Relaxed structures: P21/c Ca3WO6(10-1) on R-3m LaCuO2(01-12)

1 cell of Ca3WO6(10-1) on 2 of LaCuO2(01-12), with [010] along [01-1-1]; the film is strained by +4.2% and −3.8% in the plane and −0.3% along its normal. The learned potential PET-MAD placed the film on the substrate, for up to three pairs of terminations. DFT then relaxed up to 6 Å on each side of the interface, with the rest of the substrate held and the rest of the film rigid, and the same atoms of each slab alone.

The interface (21 Ca, 12 Cu, 12 La, 66 O and 7 W atoms), relaxed in r2SCAN+rVV10:
118
Lattice="0 6.0539 0 -7.6638 0 0 0 0 50.4" pbc="T T F"
O -7.66 4.649 6.927
O -3.828 4.649 6.927
La -5.744 5.849 7.411
La -1.912 5.849 7.411
Cu -7.657 2.964 7.502
Cu -3.825 2.964 7.502
O -7.659 1.242 8.006
O -3.827 1.242 8.006
O -5.743 5.856 9.761
O -1.911 5.856 9.761
La -3.832 1.182 10.405
La 0 1.182 10.405
Cu -5.744 4.185 10.43
Cu -1.912 4.185 10.43
O -5.747 2.508 11.075
O -1.915 2.508 11.075
O -3.832 1.064 12.838
O 0 1.064 12.838
La -5.748 2.416 13.496
La -1.916 2.416 13.496
Cu -3.832 5.443 13.496
Cu 0 5.443 13.496
O -3.832 3.768 14.153
O 0 3.768 14.153
O -5.748 2.276 15.927
O -1.916 2.276 15.927
Cu -5.748 0.602 16.585
Cu -1.916 0.602 16.585
La -3.832 3.629 16.585
La 0 3.629 16.585
O -5.748 4.981 17.242
O -1.916 4.981 17.242
O -3.83 3.503 19.008
O -0.002 3.488 19.022
Cu -3.834 1.824 19.608
Cu -7.662 1.822 19.674
La -5.741 4.83 19.678
La -1.926 4.84 19.686
O -3.843 0.16 20.241
O -7.654 0.151 20.326
O -5.7 4.799 22.136
O -1.969 4.812 22.123
La -7.659 0.07 22.71
La -3.848 0.279 22.708
Cu -1.89 3.115 22.705
Cu -5.797 3.137 22.8
O -1.815 1.436 23.355
O -5.882 1.49 23.491
O -3.829 0.064 25.03
O -7.525 5.615 25.282
O -1.604 3.615 25.38
Ca -1.91 1.182 25.604
Ca -5.693 1.155 25.781
Ca -3.724 4.175 25.927
O -5.882 3.575 26.123
W -0.018 3.997 26.212
O -0.21 2.163 26.903
O -3.426 1.966 27.264
O -0.285 4.723 27.835
O -3.263 5.181 27.947
O -5.554 0.396 28.034
Ca -7.636 0.827 28.744
W -3.815 0.782 28.718
Ca -1.985 3.372 28.774
Ca -5.734 4.226 28.94
O -2.067 1.127 29.424
O -4.406 2.428 29.696
O -7.31 2.803 29.956
O -4.246 5.845 30.348
O -7.153 5.479 30.618
O -1.804 4.206 30.856
Ca -5.749 1.215 31.442
Ca -3.881 3.847 31.522
W -0.052 3.846 31.521
Ca -2.014 0.427 31.604
O -5.961 3.492 32.184
O -0.612 2.216 32.427
O -3.518 1.85 32.694
O -0.434 4.876 33.101
O -3.33 5.244 33.37
O -5.654 0.462 33.61
Ca -1.929 3.45 34.194
W -3.9 0.82 34.274
Ca -0.069 0.817 34.276
Ca -5.869 4.243 34.353
O -2.145 1.174 34.937
O -4.468 2.452 35.176
O -7.364 2.815 35.448
O -4.279 5.845 35.852
O -7.186 5.479 36.121
O -1.837 4.206 36.36
Ca -5.782 1.215 36.946
Ca -3.914 3.847 37.026
W -0.084 3.846 37.025
Ca -2.047 0.427 37.107
O -5.993 3.492 37.687
O -0.645 2.216 37.931
O -3.551 1.85 38.197
O -0.487 4.894 38.577
O -3.349 5.264 38.823
O -5.729 0.458 39.098
Ca -2.037 3.418 39.53
W -3.995 0.805 39.813
Ca -0.141 0.811 39.833
Ca -5.864 4.257 39.819
O -2.253 1.234 40.512
O -4.601 2.404 40.673
O -7.63 3.001 40.755
O -4.352 5.63 41.225
O -7.562 5.454 41.627
W -0.091 3.649 42.465
Ca -2.07 0.458 42.663
Ca -4.03 3.319 42.772
Ca -5.812 0.42 42.875
O -1.81 4.14 42.91
O -0.143 1.943 43.155
O -6.184 4.101 43.316
O -3.902 1.325 43.483

The strained slab of P21/c Ca3WO6(10-1) alone (21 Ca, 42 O and 7 W atoms), relaxed in r2SCAN+rVV10:
70
Lattice="0 6.0539 0 -7.6638 0 0 0 0 32" pbc="T T F"
O -3.909 0.338 6.807
O -1.626 3.619 6.969
O -0.004 5.784 7.136
Ca -2.003 1.246 7.405
O -6.006 3.58 7.356
Ca -3.783 4.4 7.506
Ca -5.747 1.207 7.602
W -0.056 4.075 7.814
O -0.246 2.274 8.665
O -3.46 2.11 9.051
O -0.172 4.725 9.524
O -3.174 5.335 9.592
O -5.546 0.423 9.758
Ca -7.661 0.848 10.442
Ca -1.922 3.462 10.45
W -3.807 0.865 10.461
Ca -5.775 4.295 10.745
O -2.075 1.212 11.177
O -4.462 2.454 11.456
O -7.32 2.828 11.691
O -4.252 5.873 12.074
O -7.158 5.506 12.344
O -1.809 4.233 12.582
Ca -5.754 1.243 13.168
Ca -3.887 3.874 13.248
W -0.057 3.874 13.247
Ca -2.02 0.455 13.329
O -5.966 3.519 13.909
O -0.618 2.243 14.153
O -3.524 1.877 14.419
O -0.44 4.903 14.826
O -3.336 5.271 15.095
O -5.659 0.49 15.336
Ca -1.935 3.477 15.92
W -3.906 0.847 15.999
Ca -0.074 0.845 16.001
Ca -5.874 4.271 16.078
O -2.151 1.202 16.663
O -4.473 2.479 16.901
O -7.37 2.842 17.174
O -4.285 5.873 17.577
O -7.191 5.506 17.847
O -1.842 4.233 18.085
Ca -5.787 1.243 18.671
Ca -2.053 0.455 18.833
Ca -3.92 3.874 18.751
W -0.09 3.874 18.751
O -5.999 3.519 19.413
O -0.65 2.243 19.657
O -3.557 1.877 19.923
O -0.493 4.921 20.303
O -3.354 5.291 20.549
O -5.734 0.486 20.823
Ca -2.043 3.446 21.256
W -4.001 0.833 21.538
Ca -5.87 4.285 21.545
Ca -0.147 0.839 21.559
O -2.259 1.261 22.238
O -4.606 2.432 22.399
O -7.636 3.028 22.481
O -4.357 5.658 22.951
O -7.568 5.482 23.353
W -0.096 3.677 24.191
Ca -2.075 0.485 24.388
Ca -4.035 3.346 24.498
Ca -5.817 0.448 24.601
O -1.816 4.167 24.635
O -0.149 1.97 24.88
O -6.19 4.128 25.041
O -3.908 1.353 25.209

The interface (21 Ca, 12 Cu, 12 La, 66 O and 7 W atoms), relaxed in r2SCAN+rVV10:
118
Lattice="0 6.0539 0 -7.6638 0 0 0 0 50.4" pbc="T T F"
O -7.66 4.649 6.804
O -3.828 4.649 6.804
La -5.744 5.849 7.288
La -1.912 5.849 7.288
Cu -7.657 2.964 7.38
Cu -3.825 2.964 7.38
O -7.659 1.242 7.884
O -3.827 1.242 7.884
O -5.743 5.856 9.638
O -1.911 5.856 9.638
La -3.832 1.182 10.282
La 0 1.182 10.282
Cu -5.744 4.185 10.308
Cu -1.912 4.185 10.308
O -5.747 2.508 10.953
O -1.915 2.508 10.953
O -3.832 1.064 12.716
O 0 1.064 12.716
La -5.748 2.416 13.373
La -1.916 2.416 13.373
Cu -3.832 5.443 13.373
Cu 0 5.443 13.373
O -3.832 3.768 14.031
O 0 3.768 14.031
O -5.748 2.276 15.805
O -1.916 2.276 15.805
Cu -5.748 0.602 16.462
Cu -1.916 0.602 16.462
La -3.832 3.629 16.462
La 0 3.629 16.462
O -5.748 4.981 17.12
O -1.916 4.981 17.12
O -3.812 3.532 18.9
O -0.016 3.5 18.902
Cu -3.842 1.867 19.549
La -1.899 4.928 19.518
Cu -7.644 1.844 19.594
La -5.761 4.811 19.583
O -3.891 0.186 20.17
O -7.594 0.189 20.28
O -1.923 4.836 21.866
O -5.714 4.657 22.073
Cu -2.015 3.126 22.435
La -3.808 0.065 22.522
La -0.04 0.026 22.725
Cu -5.556 3.016 22.829
O -2.081 1.473 23.109
O -5.574 1.386 23.669
O -0.387 4.073 24.195
O -2.772 5.33 25.012
O -0.442 0.575 25.101
Ca -2.616 1.649 25.36
Ca -6.734 2.312 25.554
W -0.994 4.914 25.748
Ca -4.794 4.864 25.843
O -6.873 4.521 26.43
O -1.574 3.253 26.563
O -4.454 2.738 26.674
O -1.361 5.81 27.411
O -4.355 0.111 27.584
O -6.625 1.512 27.713
W -4.867 1.81 28.359
Ca -1.052 1.815 28.382
Ca -2.888 4.438 28.394
Ca -6.85 5.287 28.541
O -3.126 2.172 29.04
O -5.401 3.472 29.236
O -0.698 3.824 29.603
O -5.29 0.831 29.977
O -0.532 0.464 30.247
O -2.847 5.245 30.485
Ca -6.792 2.255 31.071
Ca -3.058 1.467 31.232
Ca -4.925 4.886 31.151
W -1.095 4.886 31.15
O -7.004 4.532 31.812
O -1.655 3.255 32.056
O -4.562 2.889 32.322
O -1.478 5.915 32.729
O -4.373 0.23 32.998
O -6.697 1.502 33.239
Ca -2.972 4.489 33.823
W -4.943 1.86 33.902
Ca -1.112 1.857 33.904
Ca -6.912 5.283 33.981
O -3.188 2.214 34.566
O -5.511 3.492 34.804
O -0.744 3.855 35.077
O -5.322 0.831 35.48
O -0.565 0.464 35.75
O -2.88 5.245 35.988
Ca -6.825 2.255 36.574
Ca -3.09 1.467 36.736
Ca -4.957 4.886 36.654
W -1.127 4.886 36.654
O -7.037 4.532 37.316
O -1.688 3.255 37.559
O -4.594 2.889 37.826
O -1.528 5.935 38.197
O -4.436 0.249 38.592
O -6.732 1.517 38.801
Ca -1.177 1.883 39.32
W -4.971 1.896 39.423
Ca -2.954 4.499 39.373
Ca -7.116 5.271 39.493
O -3.224 2.236 40.046
O -5.553 3.572 40.283
O -0.855 3.84 40.507
O -0.724 0.504 41.187
O -5.328 1.052 41.178
O -3.008 5.188 41.494
Ca -7.181 2.346 41.825
Ca -5.108 5.025 41.969
Ca -2.783 1.379 42.102
W -1.244 4.833 42.331
O -7.093 4.502 42.732
O -1.722 3.179 42.935
O -1.739 5.965 43.612

The strained slab of P21/c Ca3WO6(10-1) alone (21 Ca, 42 O and 7 W atoms), relaxed in r2SCAN+rVV10:
70
Lattice="0 6.0539 0 -7.6638 0 0 0 0 33.6" pbc="T T F"
O -0.482 3.824 7.089
O -0.49 0.554 7.761
O -2.785 5.263 8.001
W -0.966 4.959 8.37
Ca -7.097 2.357 8.595
Ca -4.783 4.771 8.722
Ca -2.707 1.388 8.878
O -6.872 4.596 9.209
O -4.54 2.697 9.535
O -1.479 3.211 9.524
O -1.348 5.947 10.199
O -4.321 0.163 10.412
O -6.652 1.5 10.656
Ca -2.755 4.513 11.193
W -4.909 1.839 11.284
Ca -6.931 5.29 11.325
Ca -1.037 1.849 11.382
O -3.148 2.214 11.905
O -5.452 3.48 12.122
O -0.688 3.853 12.502
O -5.283 0.841 12.875
O -0.526 0.475 13.145
O -2.841 5.256 13.383
Ca -6.786 2.265 13.969
Ca -4.918 4.897 14.049
W -1.089 4.896 14.048
Ca -3.051 1.477 14.13
O -6.998 4.542 14.71
O -1.649 3.266 14.954
O -4.555 2.9 15.22
O -1.471 5.926 15.627
O -4.367 0.24 15.896
O -6.691 1.512 16.137
Ca -2.966 4.5 16.721
W -4.937 1.87 16.8
Ca -1.106 1.867 16.802
Ca -6.906 5.293 16.88
O -3.182 2.224 17.464
O -5.505 3.502 17.702
O -0.737 3.865 17.975
O -5.316 0.841 18.378
O -0.559 0.475 18.648
O -2.873 5.256 18.886
Ca -6.818 2.265 19.472
Ca -3.084 1.477 19.634
Ca -4.951 4.897 19.552
W -1.121 4.896 19.552
O -7.03 4.542 20.214
O -1.681 3.266 20.457
O -4.588 2.9 20.724
O -1.521 5.945 21.095
O -4.43 0.26 21.49
O -6.725 1.527 21.699
Ca -1.171 1.893 22.218
W -4.964 1.907 22.321
Ca -2.948 4.51 22.271
Ca -7.11 5.281 22.391
O -3.218 2.247 22.944
O -5.547 3.582 23.181
O -0.849 3.85 23.405
O -0.718 0.515 24.085
O -5.322 1.062 24.076
O -3.002 5.199 24.392
Ca -7.175 2.356 24.723
Ca -5.102 5.035 24.867
Ca -2.776 1.39 25
W -1.238 4.844 25.229
O -7.087 4.513 25.63
O -1.716 3.19 25.832
O -1.732 5.976 26.51
